Relaxed surfaces of CaPt10Sn3Co2 (P4/mmm)

Miller indices refer to the conventional cell with roughly a = 4.0 Å, c = 15.9 Å. A slab's termination, or an adsorbate's site, needn't be the most stable one. Unless it was free, the lattice is the bulk crystal's, which may come from another functional.

A (114) slab with H added as an adsorbate (4 Ca, 8 Co, 1 H, 40 Pt and 12 Sn atoms, net moment 0.1 μB), relaxed in RPBE with the first 32 atoms held:
65
Lattice="5.7337 0 0 0 19.9094 0 0 0 22.2358" pbc="T T F"
Ca 0 13.414 5.884
Sn 2.867 8.307 6.119
Sn 2.867 18.482 6.095
Sn 0 3.419 6.249
Pt 1.422 0.907 6.389
Pt 4.312 0.907 6.389
Pt 2.867 3.401 6.379
Pt 1.442 10.665 6.437
Pt 4.292 10.665 6.437
Co 0 18.401 6.448
Pt 1.45 5.973 6.515
Pt 4.284 5.973 6.515
Co 0 8.348 6.514
Pt 2.867 13.198 6.466
Pt 1.477 16.093 6.458
Pt 4.256 16.093 6.458
Pt 0 11.863 8.495
Pt 1.475 8.889 8.633
Pt 4.258 8.889 8.633
Pt 1.448 19.027 8.604
Pt 4.286 19.027 8.604
Sn 2.867 1.708 8.668
Pt 1.433 14.286 8.686
Pt 4.3 14.286 8.686
Sn 0 16.648 8.677
Co 2.867 16.681 8.683
Pt 0 1.663 8.777
Pt 1.429 4.204 8.782
Pt 4.304 4.204 8.782
Sn 0 6.589 8.788
Co 2.867 6.584 8.759
Ca 2.867 11.558 8.85
Ca 0.004 10.072 10.928
Sn 2.863 15.064 10.939
Pt 2.869 0.084 10.961
Pt 1.452 7.363 11.031
Co 0.001 15.069 10.969
Pt 4.291 17.449 10.95
Pt 1.434 17.454 10.951
Sn 0 0.039 11.066
Pt 1.423 2.628 11.134
Pt 4.32 2.628 11.133
Co 0.01 4.973 11.05
Sn 2.877 4.999 11.058
Pt 4.302 7.371 11.051
Pt 1.385 12.752 11.107
Pt 4.343 12.762 11.091
Pt 2.873 9.805 11.241
Co 2.844 13.336 13.202
Pt 1.423 15.705 13.217
Pt 4.317 15.687 13.212
Pt 1.447 0.847 13.347
Pt 4.291 0.853 13.349
Co 2.874 3.264 13.291
Pt 1.41 5.568 13.274
Pt 4.363 5.576 13.273
Pt 0.019 8.311 13.323
Pt 1.413 10.998 13.349
Pt 4.256 11.058 13.293
Pt 5.723 18.265 13.352
Sn 2.863 18.251 13.49
Sn 0.005 3.184 13.645
Sn 0.005 13.375 13.614
Ca 2.898 8.233 13.835
H 0.736 9.594 14.286

A (114) slab with H added as an adsorbate (4 Ca, 8 Co, 1 H, 40 Pt and 12 Sn atoms), relaxed in RPBE with the first 32 atoms held:
65
Lattice="5.7337 0 0 0 19.9094 0 0 0 22.2358" pbc="T T F"
Ca 0 13.414 5.884
Sn 2.867 8.307 6.119
Sn 2.867 18.482 6.095
Sn 0 3.419 6.249
Pt 1.422 0.907 6.389
Pt 4.312 0.907 6.389
Pt 2.867 3.401 6.379
Pt 1.442 10.665 6.437
Pt 4.292 10.665 6.437
Co 0 18.401 6.448
Pt 1.45 5.973 6.515
Pt 4.284 5.973 6.515
Co 0 8.348 6.514
Pt 2.867 13.198 6.466
Pt 1.477 16.093 6.458
Pt 4.256 16.093 6.458
Pt 0 11.863 8.495
Pt 1.475 8.889 8.633
Pt 4.258 8.889 8.633
Pt 1.448 19.027 8.604
Pt 4.286 19.027 8.604
Sn 2.867 1.708 8.668
Pt 1.433 14.286 8.686
Pt 4.3 14.286 8.686
Sn 0 16.648 8.677
Co 2.867 16.681 8.683
Pt 0 1.663 8.777
Pt 1.429 4.204 8.782
Pt 4.304 4.204 8.782
Sn 0 6.589 8.788
Co 2.867 6.584 8.759
Ca 2.867 11.558 8.85
Ca 0 10.071 10.937
Sn 2.867 15.07 10.938
Pt 2.867 0.085 10.963
Co 0 4.971 11.05
Pt 1.443 7.364 11.03
Pt 4.29 7.364 11.03
Co 0 15.073 10.971
Pt 1.437 17.455 10.95
Pt 4.296 17.455 10.95
Sn 0 0.042 11.067
Pt 1.418 2.629 11.134
Pt 4.316 2.629 11.134
Sn 2.867 4.996 11.06
Pt 1.388 12.762 11.094
Pt 4.346 12.762 11.094
Pt 2.867 9.799 11.248
Co 2.867 13.347 13.198
Pt 1.421 15.707 13.217
Pt 4.312 15.707 13.217
Co 2.867 3.273 13.293
Pt 1.389 5.58 13.274
Pt 4.345 5.58 13.274
Pt 0 8.271 13.33
Pt 1.461 11.037 13.339
Pt 4.273 11.037 13.339
Pt 1.445 0.855 13.351
Pt 4.289 0.855 13.351
Pt 0 18.272 13.353
Sn 2.867 18.26 13.491
Sn 0 3.189 13.644
Sn 0 13.39 13.597
Ca 2.867 8.237 13.84
H 0 9.923 14.002

A (114) slab with OH added as an adsorbate (4 Ca, 8 Co, 1 H, 1 O, 40 Pt and 12 Sn atoms, net moment 0.1 μB), relaxed in RPBE with the first 32 atoms held:
66
Lattice="5.7337 0 0 0 19.9094 0 0 0 22.2358" pbc="T T F"
Ca 0 13.414 5.884
Sn 2.867 8.307 6.119
Sn 2.867 18.482 6.095
Sn 0 3.419 6.249
Pt 1.422 0.907 6.389
Pt 4.312 0.907 6.389
Pt 2.867 3.401 6.379
Pt 1.442 10.665 6.437
Pt 4.292 10.665 6.437
Co 0 18.401 6.448
Pt 1.45 5.973 6.515
Pt 4.284 5.973 6.515
Co 0 8.348 6.514
Pt 2.867 13.198 6.466
Pt 1.477 16.093 6.458
Pt 4.256 16.093 6.458
Pt 0 11.863 8.495
Pt 1.475 8.889 8.633
Pt 4.258 8.889 8.633
Pt 1.448 19.027 8.604
Pt 4.286 19.027 8.604
Sn 2.867 1.708 8.668
Pt 1.433 14.286 8.686
Pt 4.3 14.286 8.686
Sn 0 16.648 8.677
Co 2.867 16.681 8.683
Pt 0 1.663 8.777
Pt 1.429 4.204 8.782
Pt 4.304 4.204 8.782
Sn 0 6.589 8.788
Co 2.867 6.584 8.759
Ca 2.867 11.558 8.85
Sn 2.873 15.088 10.936
Pt 1.441 17.464 10.946
Pt 4.299 17.471 10.949
Pt 2.868 0.084 10.96
Co 0.004 4.965 11.042
Sn 2.878 5.011 11.044
Pt 1.448 7.368 11.033
Ca 0.015 10.056 10.973
Co 5.732 15.096 10.97
Sn 0.004 0.047 11.063
Pt 1.426 2.624 11.125
Pt 4.322 2.623 11.127
Pt 4.314 7.402 11.091
Pt 1.385 12.792 11.061
Pt 4.364 12.782 11.072
Pt 2.875 9.786 11.31
Co 2.899 13.43 13.176
Pt 1.418 15.732 13.214
Pt 4.311 15.757 13.222
Pt 4.287 0.843 13.348
Pt 1.449 0.862 13.349
Co 2.874 3.242 13.279
Pt 1.399 5.502 13.26
Pt 4.33 5.515 13.273
Pt 4.315 11.112 13.286
Pt 1.508 11.21 13.275
Pt 5.672 8.086 13.365
Pt 0.02 18.286 13.354
Sn 2.872 18.27 13.51
Sn 5.723 3.166 13.659
Sn 5.718 13.453 13.661
Ca 2.823 8.235 13.963
O 0.934 8.614 15.183
H 0.575 9.472 15.463

A (114) slab with OH added as an adsorbate (4 Ca, 8 Co, 1 H, 1 O, 40 Pt and 12 Sn atoms, net moment 0.7 μB), relaxed in RPBE with the first 32 atoms held:
66
Lattice="5.7337 0 0 0 19.9094 0 0 0 22.2358" pbc="T T F"
Ca 0 13.414 5.884
Sn 2.867 8.307 6.119
Sn 2.867 18.482 6.095
Sn 0 3.419 6.249
Pt 1.422 0.907 6.389
Pt 4.312 0.907 6.389
Pt 2.867 3.401 6.379
Pt 1.442 10.665 6.437
Pt 4.292 10.665 6.437
Co 0 18.401 6.448
Pt 1.45 5.973 6.515
Pt 4.284 5.973 6.515
Co 0 8.348 6.514
Pt 2.867 13.198 6.466
Pt 1.477 16.093 6.458
Pt 4.256 16.093 6.458
Pt 0 11.863 8.495
Pt 1.475 8.889 8.633
Pt 4.258 8.889 8.633
Pt 1.448 19.027 8.604
Pt 4.286 19.027 8.604
Sn 2.867 1.708 8.668
Pt 1.433 14.286 8.686
Pt 4.3 14.286 8.686
Sn 0 16.648 8.677
Co 2.867 16.681 8.683
Pt 0 1.663 8.777
Pt 1.429 4.204 8.782
Pt 4.304 4.204 8.782
Sn 0 6.589 8.788
Co 2.867 6.584 8.759
Ca 2.867 11.558 8.85
Ca 0 10.115 10.867
Sn 2.867 15.073 10.946
Pt 2.867 0.072 10.963
Co 0 15.078 10.974
Pt 1.438 17.451 10.952
Pt 4.296 17.451 10.952
Sn 0 0.024 11.061
Pt 1.42 2.604 11.103
Pt 4.314 2.604 11.103
Co 0.001 4.965 11.123
Sn 2.867 5.008 11.055
Pt 1.433 7.37 11.05
Pt 4.301 7.37 11.051
Pt 1.39 12.782 11.096
Pt 4.344 12.782 11.096
Pt 2.867 9.785 11.253
Co 2.867 3.177 13.227
Pt 0.001 8.537 13.223
Co 2.867 13.318 13.215
Pt 1.419 15.691 13.224
Pt 4.315 15.69 13.224
Pt 1.441 0.813 13.349
Pt 4.294 0.814 13.349
Pt 1.376 5.558 13.276
Pt 4.358 5.557 13.275
Pt 1.427 11.025 13.288
Pt 4.307 11.026 13.288
Pt 5.733 18.245 13.362
Sn 2.867 18.222 13.501
Sn 0.001 3.152 13.568
Sn 0.001 13.368 13.624
Ca 2.868 8.291 13.956
O 2.864 6.294 14.998
H 2.864 5.63 15.702

A (114) slab (4 Ca, 8 Co, 40 Pt and 12 Sn atoms), relaxed in RPBE with the first 32 atoms held:
64
Lattice="5.7337 0 0 0 19.9094 0 0 0 22.2358" pbc="T T F"
Ca 0 13.414 5.884
Sn 2.867 8.307 6.119
Sn 2.867 18.482 6.095
Sn 0 3.419 6.249
Pt 1.422 0.907 6.389
Pt 4.312 0.907 6.389
Pt 2.867 3.401 6.379
Pt 1.442 10.665 6.437
Pt 4.292 10.665 6.437
Co 0 18.401 6.448
Pt 1.45 5.973 6.515
Pt 4.284 5.973 6.515
Co 0 8.348 6.514
Pt 2.867 13.198 6.466
Pt 1.477 16.093 6.458
Pt 4.256 16.093 6.458
Pt 0 11.863 8.495
Pt 1.475 8.889 8.633
Pt 4.258 8.889 8.633
Pt 1.448 19.027 8.604
Pt 4.286 19.027 8.604
Sn 2.867 1.708 8.668
Pt 1.433 14.286 8.686
Pt 4.3 14.286 8.686
Sn 0 16.648 8.677
Co 2.867 16.681 8.683
Pt 0 1.663 8.777
Pt 1.429 4.204 8.782
Pt 4.304 4.204 8.782
Sn 0 6.589 8.788
Co 2.867 6.584 8.759
Ca 2.867 11.558 8.85
Ca 0.001 10.1 10.886
Sn 2.868 15.067 10.945
Pt 2.865 0.083 10.959
Pt 1.433 7.367 11.047
Pt 4.299 7.367 11.047
Co 0 15.073 10.972
Pt 1.439 17.45 10.952
Pt 4.296 17.453 10.953
Sn 0 0.037 11.066
Pt 1.419 2.63 11.132
Pt 4.315 2.628 11.131
Co 0 4.976 11.054
Sn 2.867 5.008 11.058
Pt 1.392 12.769 11.103
Pt 4.344 12.769 11.101
Pt 2.867 9.789 11.238
Co 2.869 13.306 13.219
Pt 1.416 15.679 13.218
Pt 4.315 15.685 13.219
Pt 1.444 0.842 13.346
Pt 4.287 0.838 13.345
Co 2.868 3.256 13.291
Pt 1.39 5.557 13.277
Pt 4.343 5.559 13.276
Pt 5.731 8.46 13.266
Pt 1.43 10.993 13.298
Pt 4.307 10.988 13.298
Pt 0.006 18.257 13.355
Sn 2.869 18.238 13.49
Sn 5.732 3.172 13.642
Sn 5.731 13.344 13.617
Ca 2.864 8.24 13.849
